Relaxed point defects in GdTa3O9 (Pnma)

Each is one defect in a periodic cell, named by the atoms that it adds and removes. Nearby atoms may have rearranged, and its site needn't be the most stable one. Unless it was free, the lattice is the bulk crystal's, which may come from another functional.

One O vacancy (Gd8O71Ta24), relaxed in r2SCAN:
103
Lattice="6.4526 -7.6038 0 0 -15.2076 0 0 0 -12.496" pbc="T T T"
Ta 0.063 -11.396 -12.479
Gd 2.879 -5.65 -12.17
O 0.499 -13.315 -12.146
Gd 2.92 -13.329 -12.104
Ta 0.244 -7.62 -12.097
O 0.482 -5.682 -12.128
O 4.596 -19.245 -12.021
O 4.577 -11.635 -12.027
O 4.569 -7.375 -11.972
O 4.693 -15.021 -11.907
O 1.802 -7.674 -10.759
O 0.081 -11.172 -10.5
O 0.072 -3.447 -10.53
O 0.116 -0.344 -10.524
O 2.548 -15.018 -10.431
O 2.54 -11.632 -10.408
O 4.242 -9.476 -10.365
O 2.539 -3.931 -10.443
O 4.392 -17.139 -10.262
O 4.203 -5.789 -10.067
O 4.451 -13.281 -10.038
Ta 4.528 -19.025 -9.834
Ta 4.517 -15.213 -9.847
Ta 4.539 -11.378 -9.831
Ta 4.642 -7.639 -9.817
Ta 1.37 -15.251 -8.893
Ta 1.312 -11.422 -8.911
Ta 1.11 -7.642 -8.949
Ta 1.317 -3.797 -8.928
O 1.346 -5.722 -8.825
O 1.354 -13.331 -8.702
O 5.749 -19.412 -8.368
O 5.779 -11.702 -8.355
O 0.96 -9.524 -8.407
O 3.243 -7.849 -8.385
O 5.804 -7.334 -8.353
O 1.035 -1.914 -8.367
O 5.738 -14.911 -8.345
O 3.318 -18.691 -8.22
O 3.306 -15.548 -8.186
O 3.319 -11.063 -8.218
O 1.344 -14.982 -6.714
O 1.333 -11.634 -6.729
O 1.322 -7.352 -6.717
O 1.347 -4.068 -6.739
Gd 6.107 -20.914 -6.59
O 3.672 -13.301 -6.562
Gd 6.073 -13.293 -6.574
O 3.701 -5.695 -6.597
Ta 3.231 -18.999 -6.256
Ta 3.223 -11.392 -6.257
Ta 3.211 -7.578 -6.325
Ta 3.249 -15.205 -6.204
O 2.778 -9.49 -5.988
O 2.764 -17.114 -5.914
Gd 0.367 -1.892 -5.863
O 5.122 -18.763 -5.789
O 5.124 -15.436 -5.807
O 5.12 -11.183 -5.785
Gd 0.359 -9.483 -5.829
O 5.112 -7.837 -5.827
O 3.131 -7.292 -4.35
O 3.132 -11.707 -4.292
O 3.148 -4.108 -4.287
O 0.671 -15.422 -4.161
O 3.152 -14.896 -4.246
O 0.682 -3.564 -4.165
O 5.384 -20.891 -4.106
O 5.38 -13.311 -4.08
O 0.672 -11.16 -4.148
O 0.664 -7.842 -4.135
O 5.161 -17.086 -3.805
O 5.182 -9.5 -3.832
Ta 5.135 -19 -3.578
Ta 5.144 -11.415 -3.585
Ta 5.114 -7.574 -3.626
Ta 5.198 -15.173 -3.455
Ta 1.91 -15.18 -2.669
Ta 1.924 -11.415 -2.669
Ta 1.918 -3.797 -2.675
Ta 1.891 -7.569 -2.644
O 1.927 -17.089 -2.458
O 1.968 -9.511 -2.462
O 2.189 -5.67 -2.177
O 3.912 -18.718 -2.089
O 2.168 -13.302 -2.134
O 3.923 -11.152 -2.103
O 3.926 -7.832 -2.133
O 6.358 -22.474 -1.96
O 3.905 -15.453 -2.023
O 6.371 -11.715 -1.962
O 6.356 -19.286 -1.939
O 6.395 -14.944 -1.881
O 1.989 -7.768 -0.597
O 1.901 -15.454 -0.453
O 1.936 -11.2 -0.477
O 1.905 -3.554 -0.484
Gd 3.661 -17.07 -0.36
Gd 3.596 -9.48 -0.405
O 5.998 -9.492 -0.332
O 6.173 -17.08 -0.112
Ta 0.02 -15.186 -0.022
Ta 0.008 -3.772 -0.005
